Relaxed surfaces of CaAl2O4 (Pnma)

Miller indices refer to the conventional cell with roughly a = 8.9 Å, b = 2.9 Å, c = 10.3 Å. A slab's termination, or an adsorbate's site, needn't be the most stable one. Unless it was free, the lattice is the bulk crystal's, which may come from another functional.

A (013) slab (40 Al, 20 Ca and 80 O atoms), relaxed in r2SCAN:
140
Lattice="8.9067 0 0 0 13.4295 0 0 0 28.0792" pbc="T T F"
O 4.334 10.381 7.545
Al 4.968 9.182 8.67
Ca 6.93 12.211 8.655
Ca 6.427 5.583 8.789
Al 3.943 11.522 8.852
O 6.218 7.954 9.012
O 4.432 13.208 8.975
O 5.502 3.371 9.193
O 7.871 10.138 9.164
O 6.894 0.888 9.294
O 4.281 5.787 9.422
O 0.139 12.537 9.401
Al 5.237 1.49 9.568
O 8.436 6.566 9.634
Al 8.034 8.363 9.619
O 0.587 1.892 9.718
O 3.748 8.426 9.744
Ca 2.165 0.368 9.822
Ca 1.98 6.82 9.789
O 5.13 10.579 9.835
Al 3.856 4.029 9.919
Al 0.593 10.813 9.852
O 0.927 8.924 9.989
O 2.539 11.215 9.954
O 3.538 2.147 10.059
O 2.048 4.405 10.182
Al 8.309 0.644 10.426
Al 4.873 7.137 10.596
Al 0.855 3.178 10.873
Al 3.895 9.825 11.07
Ca 6.673 3.495 11.151
O 6.266 5.962 11.293
Ca 6.752 10.369 11.316
O 5.481 1.422 11.448
O 7.817 8.316 11.435
Al 8.149 6.386 11.547
O 7.024 12.652 11.501
O 0.21 10.748 11.65
O 4.354 3.942 11.693
O 8.187 1.959 11.803
O 8.691 4.543 11.776
O 5.121 8.638 11.81
O 3.772 6.582 11.941
Al 0.731 8.914 11.9
O 0.699 13.365 11.862
Al 3.769 2.122 11.977
Al 5.266 13.066 11.984
O 0.992 7.042 12.083
O 3.497 0.271 12.24
O 4.647 11.289 12.187
O 1.88 2.575 12.315
O 2.615 9.346 12.299
Ca 2.216 5.101 12.373
Ca 2.291 11.851 12.396
Al 8.38 12.175 12.74
Al 5.053 5.338 12.777
Al 0.539 1.357 13.058
Al 3.909 8.003 13.165
Ca 6.746 8.381 13.45
Ca 6.649 1.722 13.475
O 7.898 6.373 13.499
O 6.328 4.124 13.561
O 7.07 10.856 13.658
O 4.26 2.12 13.846
Al 8.181 4.524 13.811
O 0.224 8.884 13.76
O 5.469 13.135 13.796
O 8.254 0.143 13.969
O 5.165 6.79 13.983
Al 0.701 7.087 14.027
O 3.8 4.736 14.11
Al 5.154 11.221 14.052
O 0.711 11.518 14.097
O 8.713 2.759 14.233
Al 3.728 0.355 14.268
O 1.016 5.174 14.283
O 4.677 9.425 14.319
O 2.616 7.452 14.421
O 1.874 0.754 14.518
Ca 2.196 3.156 14.604
Ca 2.293 9.927 14.63
O 3.444 11.935 14.58
Al 8.362 10.305 14.915
Al 4.992 3.522 15.022
Al 3.926 6.133 15.339
Al 0.6 12.971 15.303
Ca 6.744 6.457 15.683
Ca 6.67 13.207 15.706
O 6.334 2.304 15.764
O 7.95 4.608 15.839
O 7.069 8.963 15.78
O 0.194 7.019 15.892
O 5.445 11.266 15.996
Al 8.222 2.757 16.102
Al 0.813 5.242 16.095
O 8.226 11.726 16.138
O 5.153 4.943 16.217
Al 5.184 9.394 16.18
O 4.237 0.336 16.303
O 3.733 2.92 16.276
O 0.668 9.67 16.269
O 8.808 0.937 16.386
O 4.664 7.561 16.43
Al 3.695 11.923 16.532
O 1.028 3.457 16.631
O 2.571 5.656 16.578
O 3.363 9.993 16.645
Ca 2.298 7.94 16.763
O 1.813 12.347 16.787
Ca 2.219 1.384 16.928
Al 8.348 8.483 17.009
Al 5.309 1.701 17.207
Al 0.419 11.171 17.483
Al 3.856 4.235 17.653
O 6.502 0.474 17.897
O 7.991 2.732 18.021
O 6.992 7.093 18.125
O 5.381 9.384 18.09
Al 8.309 0.85 18.16
Al 5.047 7.496 18.227
O 0.676 7.73 18.244
Ca 6.619 4.51 18.257
O 8.202 9.882 18.335
Ca 6.433 11.488 18.291
O 5.04 2.987 18.361
O 3.982 11.743 18.445
Al 0.784 3.389 18.512
Al 3.581 9.945 18.461
O 4.592 5.771 18.678
O 8.735 12.521 18.657
O 2.441 3.991 18.785
O 1.049 1.508 18.886
O 3.417 8.17 18.915
O 8.886 5.1 19.104
O 1.764 10.354 19.068
Al 8.396 6.786 19.227
Ca 1.974 12.725 19.29
Ca 2.477 6.098 19.424
Al 0.515 9.127 19.409
O 8.787 7.928 20.535

A (210) slab (40 Al, 20 Ca and 80 O atoms), relaxed in r2SCAN:
140
Lattice="10.3144 0 0 0 10.5926 0 0 0 26.9692" pbc="T T F"
O 5.481 0.262 7.468
O 9.99 5.558 7.468
Ca 6.181 2.369 7.642
Ca 9.291 7.665 7.642
O 3.89 2.661 7.927
O 1.267 7.958 7.927
O 2.404 5.042 8.025
O 2.753 10.339 8.025
O 5.92 4.543 8.251
O 9.552 9.84 8.251
Al 4.067 4.528 8.481
Al 1.09 9.824 8.481
Ca 1.763 2.939 8.551
Al 9.217 4.459 8.584
Ca 3.395 8.235 8.551
Al 6.254 9.756 8.584
Al 4.02 0.869 8.685
O 8.634 2.719 8.677
Al 1.137 6.166 8.685
O 6.838 8.015 8.677
O 0.647 1.085 8.913
O 4.51 6.382 8.913
Al 9.153 0.903 9.035
Al 6.319 6.2 9.035
O 7.442 0.197 9.428
O 8.029 5.493 9.428
O 0.195 4.757 9.786
O 4.962 10.053 9.786
O 5.444 1.989 9.886
O 10.028 7.285 9.886
O 2.931 1.394 10.285
O 3.744 4.232 10.303
O 2.226 6.69 10.285
O 1.413 9.528 10.303
Ca 6.736 3.725 10.414
Ca 8.736 9.022 10.414
Al 1.139 0.829 10.732
Al 4.018 6.126 10.732
Al 6.211 0.594 10.866
O 9.507 0.693 10.861
Al 9.261 5.89 10.866
O 5.965 5.989 10.861
Al 4.12 2.546 11.208
Al 1.037 7.842 11.208
O 0.697 2.539 11.342
O 4.46 7.835 11.342
Ca 1.669 4.593 11.47
Ca 3.488 9.889 11.47
Al 9.183 2.374 11.623
Al 6.288 7.671 11.623
O 7.398 1.759 11.819
O 8.073 7.055 11.819
O 8.704 4.184 11.866
O 6.768 9.48 11.866
O 4.959 1.079 12.189
O 0.198 6.375 12.189
O 5.394 3.569 12.332
O 10.077 8.866 12.332
O 1.572 0.447 12.67
O 2.946 2.914 12.72
O 3.585 5.743 12.67
O 2.211 8.211 12.72
Ca 6.77 5.269 12.979
Ca 8.702 10.565 12.979
Al 1.165 2.256 13.147
Al 3.992 7.552 13.147
Al 6.208 2.112 13.297
Al 9.263 7.408 13.297
O 9.579 2.119 13.365
O 5.892 7.415 13.365
O 0.735 4.088 13.604
O 4.422 9.385 13.604
Al 4.106 4.095 13.672
Al 1.051 9.391 13.672
Al 9.149 3.951 13.822
Al 6.322 9.247 13.822
Ca 3.545 0.938 13.99
Ca 1.612 6.235 13.99
O 7.368 3.292 14.249
O 8.103 8.589 14.249
O 6.729 0.464 14.299
O 8.742 5.76 14.299
O 4.92 2.638 14.637
O 0.237 7.934 14.637
O 5.355 5.128 14.78
O 10.116 10.424 14.78
O 1.61 2.023 15.104
O 2.916 4.448 15.15
O 3.547 7.319 15.104
O 2.241 9.744 15.15
Al 1.131 3.833 15.346
Al 4.026 9.129 15.346
Ca 8.645 1.614 15.499
Ca 6.826 6.91 15.499
O 9.617 3.668 15.627
O 5.854 8.964 15.627
Al 6.194 3.661 15.761
Al 9.277 8.958 15.761
O 4.35 0.218 16.108
Al 1.053 0.317 16.103
O 0.807 5.514 16.108
Al 4.104 5.613 16.103
Al 6.297 0.081 16.237
Al 9.175 5.378 16.237
Ca 3.579 2.482 16.555
Ca 1.579 7.778 16.555
O 6.571 1.975 16.666
O 7.383 4.813 16.684
O 8.901 7.271 16.666
O 8.089 10.11 16.684
O 4.871 4.218 17.083
O 0.287 9.514 17.083
O 10.119 1.45 17.183
O 5.353 6.747 17.183
O 2.285 0.714 17.541
O 2.872 6.01 17.541
Al 3.996 0.007 17.934
Al 1.162 5.304 17.934
O 9.668 5.121 18.056
O 5.804 10.418 18.056
Al 9.177 0.041 18.284
O 1.68 3.488 18.292
Al 6.295 5.337 18.284
O 3.477 8.784 18.292
Al 1.097 1.747 18.385
Ca 8.552 3.268 18.418
Al 4.06 7.044 18.385
Ca 6.92 8.564 18.418
Al 6.248 1.679 18.488
Al 9.224 6.975 18.488
O 4.394 1.664 18.718
O 0.763 6.96 18.718
O 7.91 1.165 18.944
O 7.561 6.461 18.944
O 6.424 3.546 19.042
O 9.047 8.842 19.042
Ca 4.134 3.838 19.328
Ca 1.023 9.134 19.328
O 0.324 0.649 19.501
O 4.833 5.945 19.501

A (112) slab (40 Al, 20 Ca and 80 O atoms), relaxed in r2SCAN:
140
Lattice="9.3567 0 0 1.7567 11.6694 0 0 0 26.941" pbc="T T F"
O 6.735 8.225 7.516
Ca 5.063 6.77 7.629
O 2.379 2.241 7.796
O 2.017 8.825 7.776
Ca 9.073 4.62 7.937
O 6.883 5.421 7.875
O 9.297 6.893 7.939
O 3.482 11.27 8.038
Ca 3.787 0.601 8.22
O 4.257 4.573 8.193
O 7.491 2.845 8.287
Al 5.972 3.914 8.493
O 7.786 11.192 8.487
Al 1.582 7.246 8.606
Al 6.896 9.595 8.566
Al 1.074 1.212 8.694
Al 7.664 6.971 8.716
Al 3.383 9.609 8.748
Al 2.663 3.721 8.791
O 5.227 2.158 8.899
Ca 9.83 9.934 8.892
Al 6.904 1.253 8.965
O 1.847 5.42 9.08
O 8.678 0.532 9.212
O 0.811 2.998 9.434
O 3.448 7.724 9.356
O 5.328 9.767 9.409
O 7.812 8.671 9.766
O 6.054 6.871 9.899
Ca 4.074 5.736 10.248
O 6.029 4.162 10.325
O 8.408 5.706 10.25
O 10.385 7.713 10.274
O 2.536 9.987 10.336
O 1.711 0.863 10.364
O 3.254 3.34 10.526
Ca 8.262 3.332 10.548
Al 5.034 2.56 10.746
O 6.724 1.487 10.797
Al 6.134 8.459 10.872
Al 0.074 0.025 10.998
Al 10.152 5.93 10.979
Al 2.663 8.237 11.106
Al 1.576 2.541 11.151
O 4.413 0.888 11.305
Al 6.783 5.692 11.268
Ca 4.634 10.938 11.358
O 9.567 10.876 11.64
Al 7.808 11.62 11.58
Ca 8.902 8.571 11.747
O 0.881 4.219 11.777
O 2.497 6.432 11.789
O 6.911 10.01 11.849
O 9.31 1.723 11.858
O 4.502 8.447 11.865
O 6.888 7.357 12.194
O 5.134 5.599 12.33
O 5.121 2.931 12.655
Ca 3.147 4.417 12.704
O 7.509 4.498 12.668
O 9.489 6.484 12.69
O 1.77 8.712 12.734
O 2.618 11.23 12.687
O 2.371 2.094 12.911
Ca 7.391 2.101 13.076
Al 4.189 1.377 13.156
O 5.869 0.365 13.335
Al 5.257 7.225 13.26
Al 9.326 4.688 13.404
Al 10.381 10.418 13.402
Al 0.732 1.252 13.539
Al 1.788 6.982 13.537
O 5.245 11.304 13.606
Al 5.856 4.444 13.681
Al 6.924 10.292 13.785
Ca 3.723 9.568 13.865
O 8.743 9.576 14.03
O 9.343 2.958 14.207
Ca 7.966 7.253 14.237
O 8.496 0.44 14.254
O 1.625 5.185 14.251
O 3.604 7.172 14.273
O 5.992 8.738 14.286
O 5.98 6.071 14.611
O 4.225 4.313 14.747
O 4.202 1.66 15.092
O 6.611 3.222 15.076
O 1.803 9.946 15.083
Ca 2.212 3.099 15.194
O 8.616 5.237 15.152
O 10.233 7.45 15.164
O 1.546 0.793 15.301
Al 3.305 0.05 15.361
Ca 6.479 0.731 15.582
O 6.701 10.782 15.636
Al 4.33 5.977 15.673
Al 8.45 3.432 15.835
Al 9.537 9.129 15.79
Al 11.04 11.644 15.943
Al 0.961 5.739 15.962
Al 4.979 3.211 16.069
O 4.389 10.182 16.144
Al 6.08 9.109 16.195
Ca 2.851 8.338 16.393
O 7.859 8.329 16.415
O 8.577 1.683 16.605
O 5.084 7.507 16.616
O 9.402 10.806 16.577
O 0.729 3.956 16.667
Ca 7.039 5.933 16.693
O 2.706 5.963 16.691
O 5.059 4.798 17.042
O 3.301 2.999 17.175
O 5.785 1.902 17.532
O 10.302 8.671 17.507
O 7.665 3.946 17.585
O 2.436 11.137 17.729
O 9.267 6.249 17.861
Ca 1.283 1.736 18.049
O 5.886 9.511 18.042
Al 4.209 10.416 17.976
Al 8.45 7.948 18.15
Al 7.731 2.061 18.193
Al 3.449 4.698 18.225
Al 10.039 10.457 18.247
Al 9.531 4.423 18.335
Al 4.217 2.074 18.375
Al 5.141 7.755 18.448
O 3.328 0.478 18.454
O 6.856 7.096 18.748
O 3.622 8.825 18.654
Ca 7.327 11.068 18.721
O 7.631 0.399 18.903
O 1.816 4.777 19.002
Ca 2.04 7.05 19.004
O 4.23 6.249 19.066
O 8.735 9.429 19.145
O 9.096 2.845 19.165
Ca 6.051 4.899 19.312
O 4.378 3.445 19.425

A (100) slab (16 Al, 8 Ca and 32 O atoms), relaxed in r2SCAN:
56
Lattice="2.8668 0 0 0 10.3144 0 0 0 32.6931" pbc="T T F"
Ca 0.717 3.471 7.685
O 2.15 1.793 7.971
O 2.15 5.186 8.253
O 0.717 9.587 8.906
Al 0.717 1.073 9.048
Al 0.717 6.262 9.04
O 2.15 7.337 9.448
O 0.717 3.03 9.949
Al 2.15 9.166 9.962
O 2.15 0.765 10.327
Al 2.15 4.041 10.575
O 0.717 5.343 10.633
O 0.717 8.707 11.456
Ca 2.15 6.866 11.826
Ca 0.717 1.517 11.931
O 2.15 3.547 12.348
O 2.15 0.184 13.103
Al 0.717 9.233 13.349
O 0.717 5.862 13.41
Al 0.717 3.978 13.619
O 2.15 8.068 13.879
O 0.717 2.202 14.363
Al 2.15 6.276 14.655
Al 2.15 1.031 14.846
O 2.15 4.394 14.826
O 0.717 10.088 15.129
O 0.717 6.713 15.916
Ca 2.15 8.678 16.245
Ca 0.717 3.52 16.448
O 2.15 1.556 16.777
O 2.15 4.931 17.564
Al 0.717 6.188 17.847
O 0.717 9.551 17.867
Al 0.717 1.119 18.038
O 2.15 7.359 18.33
O 0.717 2.91 18.814
Al 2.15 9.135 19.074
O 2.15 0.705 19.283
Al 2.15 4.076 19.344
O 0.717 5.341 19.59
O 0.717 8.705 20.345
Ca 2.15 6.674 20.762
Ca 0.717 1.709 20.867
O 2.15 3.55 21.237
O 2.15 0.186 22.06
Al 0.717 9.198 22.118
O 0.717 5.922 22.366
Al 0.717 4.009 22.731
O 2.15 8.187 22.744
O 0.717 2.18 23.245
Al 2.15 6.231 23.645
Al 2.15 1.105 23.653
O 2.15 4.43 23.787
O 0.717 0.029 24.44
O 0.717 6.95 24.722
Ca 2.15 8.628 25.008

A (211) slab (40 Al, 20 Ca and 80 O atoms), relaxed in r2SCAN:
140
Lattice="10.5926 0 0 1.5517 10.5923 0 0 0 26.7417" pbc="T T F"
O 8.582 3.312 7.448
O 2.65 6.459 7.6
O 4.519 8.716 7.568
O 2.088 1.346 7.659
O 10.95 4.792 7.679
Ca 11.393 7.63 7.809
Al 3.535 10.174 7.818
Ca 10.736 2.417 7.911
O 1.903 9.645 8.112
Al 9.209 4.93 8.243
Al 7.674 2.058 8.272
O 9.235 6.84 8.459
O 6.433 0.721 8.553
Al 1.892 5.135 8.643
Al 3.895 7.337 8.645
O 8.908 0.923 8.743
Ca 6.287 9.794 8.731
Ca 5.35 4.363 8.781
O 7.372 5.299 8.766
Al 7.617 7.035 9.333
Al 2.471 1.7 9.55
O 4.269 2.323 9.507
O 4.165 10.425 9.514
O 1.769 3.533 9.626
O 3.611 5.605 9.643
O 5.796 7.446 9.649
Al 9.433 10.273 9.581
O 7.029 2.885 9.735
O 8.242 8.846 9.877
Al 2.116 9.864 9.939
O 9.49 4.236 9.972
O 1.073 6.063 9.961
O 2.934 8.092 9.984
O 0.649 1.181 10.185
Al 5.774 1.574 10.324
O 10.932 9.416 10.361
Al 7.681 4.512 10.542
Ca 10.015 7.294 10.749
Ca 9.2 2.026 10.766
O 4.861 0.05 10.986
O 7.288 0.527 11.045
Al 11.128 4.478 10.974
O 7.837 6.349 11.004
O 5.874 4.794 11.068
Al 2.559 6.632 11.055
Ca 3.729 3.836 11.166
Ca 4.674 9.155 11.246
Al 5.994 6.596 11.581
O 2.714 1.725 11.822
Al 7.824 9.628 11.763
O 2.499 9.896 11.817
O 5.49 2.33 12.046
Al 0.938 1.162 12.1
O 10.816 3.02 12.138
O 2.017 5.087 12.051
O 4.182 6.893 12.148
O 1.353 7.555 12.25
O 7.972 3.683 12.254
O 10.13 5.488 12.299
O 6.648 8.263 12.334
Al 11.262 9.397 12.288
O 9.647 0.679 12.58
O 9.428 8.876 12.622
Al 4.282 0.994 12.653
Al 6.123 3.977 12.834
Ca 7.503 1.46 13.123
Ca 8.408 6.733 13.189
Al 9.605 3.952 13.349
O 6.271 5.795 13.308
O 4.322 4.249 13.434
Al 0.987 6.092 13.393
O 4.841 10.103 13.379
O 7.303 10.533 13.363
Ca 2.184 3.31 13.552
Ca 3.089 8.584 13.618
Al 4.469 6.067 13.908
O 1.165 1.168 14.12
Al 6.311 9.05 14.089
O 11.538 9.365 14.162
O 3.945 1.781 14.408
O 11.055 4.555 14.443
Al 9.923 0.646 14.453
O 9.239 2.489 14.492
O 2.62 6.361 14.488
O 6.41 3.151 14.593
O 10.369 7.024 14.603
Al 9.654 8.882 14.642
O 8.575 4.957 14.69
O 5.103 7.713 14.695
O 8.094 0.148 14.925
O 7.879 8.318 14.92
Al 2.769 0.415 14.978
Al 4.599 3.448 15.161
Ca 5.919 0.889 15.496
Ca 6.863 6.208 15.576
Al 8.034 3.412 15.686
O 2.755 3.694 15.738
O 4.718 5.25 15.674
O 3.304 9.516 15.696
Al 10.057 5.566 15.768
O 5.732 9.994 15.756
Ca 0.577 2.749 15.993
Ca 1.392 8.018 15.976
Al 2.911 5.532 16.2
O 10.253 0.628 16.381
Al 4.819 8.47 16.418
O 9.943 8.863 16.557
Al 8.477 0.18 16.803
O 7.658 1.952 16.758
O 9.52 3.98 16.781
O 1.103 5.808 16.769
O 2.351 1.198 16.865
O 3.563 7.159 17.007
O 4.796 2.598 17.093
O 6.981 4.439 17.099
O 8.824 6.511 17.116
O 6.324 7.721 17.234
Al 8.122 8.344 17.192
O 7.979 10.211 17.228
Al 2.711 10.363 17.161
Al 2.976 3.009 17.409
Ca 4.306 0.25 18.011
O 3.221 4.744 17.976
Ca 5.243 5.681 17.961
O 1.685 9.121 17.999
Al 6.698 2.706 18.097
Al 8.701 4.909 18.099
O 4.159 9.322 18.189
O 1.357 3.204 18.283
Al 1.384 5.114 18.499
Al 2.919 7.986 18.47
O 8.69 0.399 18.63
Ca 10.449 7.627 18.831
Ca 9.792 2.413 18.933
Al 8.61 10.462 18.924
O 7.942 3.584 19.141
O 10.235 5.252 19.063
O 8.504 8.698 19.083
O 6.073 1.327 19.173
O 2.01 6.731 19.294

A (201) slab (24 Al, 12 Ca and 48 O atoms), relaxed in r2SCAN:
84
Lattice="2.8668 0 0 0 22.4694 0 0 0 28.6197" pbc="T T F"
O 0.717 0.618 7.666
Al 2.15 22.178 8.438
O 2.15 10.132 8.492
Ca 0.717 2.456 8.738
O 2.15 4.396 8.824
O 2.15 6.888 9.023
O 0.717 21.043 9.025
Al 0.717 5.628 9.11
Ca 0.717 11.714 9.274
Al 2.15 8.729 9.377
O 2.15 13.591 9.415
O 0.717 16.31 9.388
O 2.15 0.929 9.968
Al 0.717 14.521 10.157
Al 2.15 16.929 10.311
O 0.717 8.618 10.555
Ca 2.15 20.072 10.583
O 0.717 5.353 10.937
O 0.717 18.162 11.117
Al 0.717 0.854 11.235
O 0.717 2.918 11.196
O 2.15 10.929 11.246
O 2.15 15.43 11.277
Al 2.15 4.071 11.364
Ca 2.15 7.068 11.644
O 0.717 13.317 11.754
O 0.717 21.55 11.799
Al 0.717 10.026 12.05
O 2.15 1.023 12.515
Al 2.15 12.489 12.491
O 2.15 9.062 12.986
Ca 0.717 15.345 13.016
O 2.15 19.692 13.142
Al 2.15 21.622 13.128
O 2.15 4.388 13.211
Al 0.717 18.415 13.178
O 0.717 11.384 13.321
O 0.717 6.885 13.389
O 2.15 17.156 13.441
Ca 0.717 2.313 13.736
O 2.15 13.664 14.207
Al 0.717 5.219 14.257
Al 2.15 7.781 14.363
O 0.717 21.805 14.412
Ca 2.15 10.687 14.884
O 2.15 6.115 15.23
O 0.717 18.314 15.178
O 2.15 1.616 15.298
O 0.717 8.612 15.408
Al 2.15 17.054 15.441
Al 0.717 13.848 15.491
O 0.717 15.777 15.478
O 0.717 3.938 15.634
Ca 2.15 20.125 15.604
Al 0.717 0.511 16.129
O 0.717 11.977 16.105
Al 2.15 2.974 16.569
O 2.15 13.92 16.82
O 2.15 22.153 16.866
Ca 0.717 5.932 16.976
Al 0.717 8.929 17.256
O 0.717 20.04 17.342
O 0.717 2.071 17.374
O 2.15 10.082 17.423
Al 2.15 12.146 17.384
O 2.15 17.307 17.503
O 2.15 7.647 17.683
Ca 0.717 15.397 18.037
O 2.15 4.382 18.065
Al 0.717 18.54 18.308
Al 2.15 20.948 18.463
O 0.717 12.071 18.652
Al 0.717 4.271 19.243
O 2.15 19.159 19.232
O 0.717 21.878 19.205
Ca 2.15 1.286 19.346
Al 2.15 7.372 19.51
O 0.717 6.112 19.597
O 2.15 14.427 19.595
O 0.717 8.604 19.796
Ca 2.15 10.544 19.882
O 0.717 2.868 20.128
Al 0.717 13.292 20.182
O 2.15 12.382 20.954

A (012) slab (40 Al, 20 Ca and 80 O atoms), relaxed in r2SCAN:
140
Lattice="8.9067 0 0 0 11.8008 0 0 0 28.2686" pbc="T T F"
O 3.791 7.582 7.593
O 4.282 4.957 7.827
Ca 2.296 5.865 7.841
O 5.328 2.348 7.866
Ca 6.952 9.726 8.285
O 4.382 10.721 8.367
O 6.869 0.087 8.494
Al 3.885 3.272 8.492
Al 5.179 0.718 8.633
Al 3.903 9.031 8.59
O 0.557 1.206 8.675
O 2.088 3.741 8.653
Al 4.875 6.421 8.69
O 0.169 10.173 8.918
Ca 2.127 11.512 9.018
O 3.438 1.477 9.097
O 7.997 7.716 9.072
Ca 6.702 3.183 9.384
Al 0.841 2.706 9.541
O 5.205 8.235 9.51
Al 8.282 0.154 9.634
O 6.284 5.629 9.65
Al 0.624 8.593 9.707
O 2.566 8.99 9.81
O 8.712 4.312 9.856
Al 8.122 6.061 9.895
O 3.763 6.251 10.117
O 1.021 6.753 10.176
O 4.4 3.589 10.279
O 5.46 1.037 10.475
O 8.167 1.781 10.681
Ca 2.174 4.855 10.764
Al 3.752 1.871 10.879
O 7.021 10.679 10.925
Al 3.925 7.86 11.035
O 1.821 2.447 11.142
Al 5.06 5.163 11.141
Ca 6.761 8.361 11.107
O 0.635 11.528 11.163
Al 5.269 11.217 11.313
O 3.47 0.115 11.528
O 0.199 8.848 11.467
O 7.907 6.356 11.709
O 4.672 9.49 11.781
Ca 2.262 10.121 11.953
Al 0.501 1.365 12.066
O 5.162 6.873 12.054
Al 0.743 7.146 12.114
O 6.307 4.206 12.187
Ca 6.602 1.844 12.304
Al 8.331 10.502 12.26
O 2.634 7.609 12.386
Al 8.107 4.654 12.511
O 3.778 4.866 12.56
O 4.235 2.254 12.726
O 0.987 5.343 12.723
O 8.644 2.955 13.021
O 5.48 11.621 13.065
O 8.199 0.342 13.193
Ca 2.159 3.401 13.331
Al 3.706 0.576 13.391
O 7.068 9.363 13.389
Al 3.909 6.498 13.489
O 1.806 1.025 13.611
Al 4.989 3.82 13.658
Ca 6.733 6.973 13.723
Al 5.187 9.808 13.65
O 0.672 10.131 13.704
O 0.228 7.489 13.927
O 3.428 10.541 13.979
O 7.882 5.071 14.29
O 4.682 8.123 14.341
Ca 2.28 8.639 14.545
O 5.126 5.481 14.564
Al 0.734 5.804 14.618
Al 0.536 11.792 14.611
O 6.26 2.786 14.657
Al 8.363 9.114 14.78
Ca 6.613 0.41 14.937
Al 8.16 3.235 14.878
O 2.615 6.249 14.879
O 3.745 3.469 15.076
O 4.191 0.856 15.248
O 1.026 3.991 15.204
O 8.688 1.558 15.542
O 5.44 10.269 15.546
O 8.231 10.746 15.709
Al 3.654 10.958 15.757
O 7.087 8.003 15.882
Ca 2.148 1.967 15.964
Al 3.878 5.11 16.009
O 1.854 11.406 16.082
Al 4.954 2.447 16.202
Al 5.197 8.466 16.154
O 0.708 8.739 16.214
Ca 6.716 5.491 16.315
O 0.219 6.122 16.488
O 3.454 9.256 16.56
O 7.923 3.696 16.74
O 4.652 6.764 16.802
Al 0.815 4.395 16.956
O 6.274 1.364 17.127
O 5.088 4.084 17.105
Al 0.607 10.449 17.128
Ca 2.307 7.251 17.162
Al 8.378 7.752 17.234
O 2.568 4.933 17.343
Al 8.206 1.941 17.39
Ca 6.627 10.757 17.505
O 3.714 2.03 17.588
O 1.007 2.774 17.794
O 8.854 0.223 17.99
O 5.475 8.859 18.093
O 8.217 9.361 18.152
Al 3.668 9.551 18.374
O 4.259 11.3 18.412
O 7.02 6.622 18.459
Al 3.828 3.658 18.635
Al 5.077 7.019 18.562
O 1.831 9.983 18.619
Al 5.295 1.105 18.727
O 0.752 7.377 18.758
Ca 2.249 0.628 18.885
O 7.891 2.334 19.171
O 3.544 7.896 19.197
Ca 6.58 4.1 19.251
O 4.622 5.439 19.35
O 6.542 0.071 19.615
O 5.01 2.605 19.594
Al 0.725 3.093 19.636
Al 0.421 9.191 19.578
Al 8.356 6.581 19.679
Al 8.338 0.539 19.777
O 2.415 3.724 19.774
O 8.835 4.891 19.901
Ca 2.499 5.886 19.984
O 0.875 1.463 20.403
Ca 6.749 9.747 20.427
O 8.736 10.655 20.442
O 8.245 8.03 20.676
